Relaxed structures: Fd-3m LaNi2(111) on P63mc AlN(10-10)

2 cells of LaNi2(111) on 3 of AlN(10-10), with [10-1] along [0001]; the film is strained by +4.4% and −3.4% in the plane and −0.3% along its normal. The learned potential PET-MAD placed the film on the substrate, for up to three pairs of terminations. DFT then relaxed up to 6 Å on each side of the interface, with the rest of the substrate held and the rest of the film rigid, and the same atoms of each slab alone.

The interface (42 Al, 12 La, 42 N and 24 Ni atoms), relaxed in r2SCAN+rVV10:
120
Lattice="0 4.9718 0 -9.3047 0 0 0 0 44.8" pbc="T T F"
N -6.205 3.088 6.949
N -3.103 3.088 6.949
N -0.002 3.088 6.949
Al -6.206 4.838 7.145
Al -3.104 4.838 7.145
Al -0.003 4.838 7.145
Al -7.755 2.504 7.715
Al -4.653 2.504 7.715
Al -1.552 2.504 7.715
N -7.756 0.605 7.778
N -4.655 0.605 7.778
N -1.553 0.605 7.778
N -7.755 3.065 9.588
N -4.654 3.065 9.588
N -1.552 3.065 9.588
Al -7.755 4.949 9.624
Al -4.654 4.949 9.624
Al -1.552 4.949 9.624
N -6.205 0.586 10.474
N -3.103 0.586 10.474
N -0.002 0.586 10.474
Al -6.204 2.49 10.47
Al -3.103 2.49 10.47
Al -0.001 2.49 10.47
N -6.203 3.066 12.269
N -3.102 3.066 12.269
N 0 3.066 12.269
Al -6.203 4.963 12.269
Al -3.102 4.963 12.269
Al 0 4.963 12.269
N -7.754 0.58 13.164
N -4.652 0.58 13.164
N -1.551 0.58 13.164
Al -7.754 2.478 13.164
Al -4.652 2.478 13.164
Al -1.551 2.478 13.164
N -7.754 3.066 14.955
N -4.652 3.066 14.955
N -1.551 3.066 14.955
Al -7.754 4.963 14.955
Al -4.652 4.963 14.955
Al -1.551 4.963 14.955
N -6.203 0.58 15.85
N -3.102 0.58 15.85
N 0 0.58 15.85
Al -6.203 2.478 15.85
Al -3.102 2.478 15.85
Al 0 2.478 15.85
N -6.203 3.066 17.641
N -3.102 3.066 17.641
N 0 3.066 17.641
Al -6.203 4.963 17.641
Al -3.102 4.963 17.641
Al 0 4.963 17.641
N -7.754 0.58 18.536
N -4.652 0.58 18.536
N -1.551 0.58 18.536
Al -7.754 2.478 18.536
Al -4.652 2.478 18.536
Al -1.551 2.478 18.536
N -4.671 3.072 20.32
N -1.521 3.07 20.323
Al -7.767 4.966 20.329
Al -4.66 4.969 20.324
Al -1.53 4.966 20.325
N -7.765 3.067 20.353
N -6.225 0.588 21.209
N -3.088 0.594 21.16
Al -6.207 2.483 21.243
Al -3.096 2.477 21.158
N -9.295 0.58 21.266
Al -0.002 2.481 21.282
Al -3.076 0.016 22.947
N -3.091 3.112 22.893
Al -6.233 0.011 22.994
Al -9.302 0.008 23.082
N -6.203 3.092 23.067
N -0.015 3.079 23.136
N -4.646 0.636 23.716
N -1.566 0.614 23.89
Al -4.559 2.495 23.877
Al -1.675 2.496 23.938
N -7.742 0.598 23.984
Al -7.737 2.471 23.995
La -4.86 0.11 25.934
Ni -7.738 0.43 25.92
La -1.317 0.238 26.235
Ni -3.236 2.766 26.229
La -6.596 2.75 27.599
Ni -8.871 1.548 28.134
Ni -1.717 2.783 28.086
Ni -8.84 4.055 28.142
Ni -6.49 0.292 28.236
Ni -3.929 1.508 28.185
Ni -3.907 4.056 28.23
La -1.737 0.314 29.767
Ni -4.974 0.311 30.174
Ni -0.306 2.811 30.223
La -7.813 0.335 30.604
La -3.908 2.799 30.583
Ni -3.465 0.331 32.266
Ni -5.777 1.57 32.273
Ni -1.128 1.574 32.269
Ni -8.117 2.817 32.266
Ni -5.78 4.06 32.269
Ni -1.125 4.056 32.273
La -8.119 0.33 33.824
La -3.466 2.816 33.824
Ni -1.936 0.328 34.31
Ni -6.588 2.814 34.31
La -5.083 0.329 34.916
La -0.431 2.815 34.916
Ni -0.385 0.329 36.427
Ni -7.28 1.565 36.43
Ni -2.623 1.586 36.428
Ni -5.037 2.815 36.427
Ni -7.276 4.072 36.428
Ni -2.627 4.051 36.43
La -4.174 0.361 38.012
La -8.826 2.847 38.012

The strained slab of Fd-3m LaNi2(111) alone (12 La and 24 Ni atoms), relaxed in r2SCAN+rVV10:
36
Lattice="0 4.9718 0 -9.3047 0 0 0 0 25.6" pbc="T T F"
La -4.624 0.245 6.567
La -1.154 0.242 7.22
Ni -3.287 2.728 7.209
Ni -7.71 0.244 7.67
La -6.705 2.731 8.191
Ni -3.921 1.436 9.065
Ni -1.808 2.728 9.113
Ni -3.921 4.021 9.064
Ni -6.013 0.244 9.218
Ni -9.026 1.506 9.254
Ni -9.027 3.952 9.254
La -1.779 0.241 10.814
Ni -4.829 0.242 11.228
Ni -0.326 2.728 11.296
La -7.7 0.244 11.486
La -3.997 2.728 11.507
Ni -3.399 0.242 13.281
Ni -5.712 1.481 13.288
Ni -1.063 1.485 13.284
Ni -8.052 2.728 13.281
Ni -5.715 3.971 13.284
Ni -1.06 3.967 13.288
La -8.053 0.242 14.839
La -3.401 2.727 14.839
Ni -1.87 0.239 15.325
Ni -6.523 2.725 15.325
La -5.018 0.24 15.931
La -0.365 2.726 15.931
Ni -0.32 0.24 17.441
Ni -7.214 1.476 17.445
Ni -2.558 1.497 17.442
Ni -4.972 2.726 17.441
Ni -7.21 3.983 17.442
Ni -2.562 3.962 17.445
La -4.109 0.272 19.027
La -8.761 2.758 19.027

The interface (42 Al, 12 La, 42 N and 24 Ni atoms), relaxed in r2SCAN+rVV10:
120
Lattice="0 4.9718 0 -9.3047 0 0 0 0 44.8" pbc="T T F"
N -6.205 3.088 7.156
N -3.103 3.088 7.156
N -0.002 3.088 7.156
Al -6.206 4.838 7.352
Al -3.104 4.838 7.352
Al -0.003 4.838 7.352
Al -7.755 2.504 7.922
Al -4.653 2.504 7.922
Al -1.552 2.504 7.922
N -7.756 0.605 7.985
N -4.655 0.605 7.985
N -1.553 0.605 7.985
N -7.755 3.065 9.795
N -4.654 3.065 9.795
N -1.552 3.065 9.795
Al -7.755 4.949 9.831
Al -4.654 4.949 9.831
Al -1.552 4.949 9.831
N -6.205 0.586 10.681
N -3.103 0.586 10.681
N -0.002 0.586 10.681
Al -6.204 2.49 10.678
Al -3.103 2.49 10.678
Al -0.001 2.49 10.678
N -6.203 3.066 12.476
N -3.102 3.066 12.476
N 0 3.066 12.476
Al -6.203 4.963 12.476
Al -3.102 4.963 12.476
Al 0 4.963 12.476
N -7.754 0.58 13.371
N -4.652 0.58 13.371
N -1.551 0.58 13.371
Al -7.754 2.478 13.371
Al -4.652 2.478 13.371
Al -1.551 2.478 13.371
N -7.754 3.066 15.162
N -4.652 3.066 15.162
N -1.551 3.066 15.162
Al -7.754 4.963 15.162
Al -4.652 4.963 15.162
Al -1.551 4.963 15.162
N -6.203 0.58 16.057
N -3.102 0.58 16.057
N 0 0.58 16.057
Al -6.203 2.478 16.057
Al -3.102 2.478 16.057
Al 0 2.478 16.057
N -6.203 3.066 17.848
N -3.102 3.066 17.848
N 0 3.066 17.848
Al -6.203 4.963 17.848
Al -3.102 4.963 17.848
Al 0 4.963 17.848
N -7.754 0.58 18.743
N -4.652 0.58 18.743
N -1.551 0.58 18.743
Al -7.754 2.478 18.743
Al -4.652 2.478 18.743
Al -1.551 2.478 18.743
N -7.762 3.063 20.547
Al -7.745 4.96 20.528
Al -4.67 4.96 20.535
Al -1.554 4.959 20.505
N -4.657 3.06 20.554
N -1.557 3.065 20.561
N -6.212 0.565 21.432
N -3.093 0.583 21.381
N -0.011 0.586 21.375
Al -9.303 2.476 21.457
Al -6.215 2.459 21.453
Al -3.114 2.474 21.462
Al -3.071 4.966 23.131
Al -0.022 4.968 23.122
N -6.221 3.053 23.247
N -3.124 3.065 23.32
N -0.004 3.078 23.296
Al -6.225 4.947 23.259
N -4.619 0.548 23.992
N -7.808 0.603 24.037
N -1.548 0.554 24.107
Al -4.735 2.374 24.183
Al -1.559 2.425 24.176
Al -7.711 2.476 24.23
La -9.068 0.193 26.02
La -3.662 4.726 26.018
Ni -5.385 2.536 26.786
Ni -7.571 3.245 27.093
Ni -1.219 2.665 27.442
Ni -5.857 0.039 27.696
Ni -3.381 1.717 27.707
Ni -1.411 0.207 27.926
La -7.99 1.387 28.827
La -3.472 3.94 29.205
Ni -6.62 3.853 29.684
Ni -1.896 1.506 29.791
La -0.279 3.833 30.147
La -5.147 1.446 30.181
Ni -7.37 0.168 31.766
Ni -2.721 0.173 31.761
Ni -0.405 1.415 31.758
Ni -7.373 2.659 31.761
Ni -2.717 2.654 31.766
Ni -5.057 3.901 31.758
La -5.041 1.411 33.346
La -0.389 3.897 33.346
Ni -8.188 1.412 33.779
Ni -3.536 3.898 33.779
La -2.002 1.41 34.406
La -6.654 3.896 34.406
Ni -4.311 0.141 35.872
Ni -8.961 0.2 35.867
Ni -6.814 1.413 35.865
Ni -8.964 2.627 35.872
Ni -4.309 2.686 35.867
Ni -2.161 3.899 35.865
Ni -5.257 1.423 37.591
Ni -0.605 3.909 37.591
La -2.023 1.423 37.696
La -6.675 3.909 37.696

The strained slab of Fd-3m LaNi2(111) alone (12 La and 24 Ni atoms), relaxed in r2SCAN+rVV10:
36
Lattice="0 4.9718 0 -9.3047 0 0 0 0 25.6" pbc="T T F"
La -0.272 1.378 6.862
La -4.198 3.875 7.053
Ni -5.897 0.119 8.635
Ni -1.404 0.093 8.603
Ni -3.605 1.373 8.602
Ni -5.897 2.618 8.636
Ni -1.404 2.648 8.604
Ni -8.224 3.857 8.618
La -8.155 1.369 9.951
La -3.516 3.851 10.243
Ni -2.003 1.366 10.716
Ni -6.661 3.852 10.695
La -5.201 1.366 11.217
La -0.414 3.856 11.204
Ni -7.462 0.118 12.776
Ni -2.813 0.122 12.771
Ni -0.497 1.365 12.768
Ni -7.465 2.608 12.771
Ni -2.809 2.604 12.776
Ni -5.149 3.851 12.768
La -5.133 1.361 14.356
La -0.481 3.847 14.356
Ni -8.28 1.362 14.789
Ni -3.628 3.848 14.789
La -2.094 1.36 15.416
La -6.746 3.846 15.416
Ni -4.403 0.091 16.881
Ni -9.053 0.15 16.877
Ni -6.905 1.363 16.875
Ni -9.056 2.577 16.881
Ni -4.401 2.636 16.877
Ni -2.253 3.849 16.875
Ni -5.349 1.372 18.601
Ni -0.697 3.858 18.601
La -2.115 1.373 18.706
La -6.767 3.859 18.706
